Relaxed structures: Ni3Sn4 with Co on 1 of 9 Ni sites and Zn on 6 of 12 Sn sites

The cell and atoms relaxed within their starting symmetry. The learned potential PET-MAD chose the sites of any additives.

The crystal (CoNi8Sn6Zn6), relaxed in r2SCAN:
21
Lattice="6.363 -0.1228 0.0686 1.4325 6.7406 0.029 2.4476 1.6946 7.9099" pbc="T T T"
Ni 0.777 2.378 0.74
Zn 4.991 3.68 0.801
Sn 2.241 0.345 1.133
Sn 1.596 4.697 1.62
Ni 3.086 2.683 1.877
Zn 5.249 1.186 1.958
Ni 3.9 5.025 2.685
Zn 7.473 1.987 3.412
Ni 4.686 7.359 3.454
Sn 6.171 5.367 3.839
Sn 4.089 2.951 4.172
Ni 5.594 0.96 4.541
Zn 2.788 6.366 4.576
Ni 6.341 3.306 5.326
Zn 5.032 7.115 6.023
Ni 7.213 5.626 6.143
Sn 8.632 3.531 6.411
Sn 7.909 8.018 6.919
Zn 5.249 4.635 7.218
Co 9.436 5.96 7.23
Ni 10.221 8.262 8.005
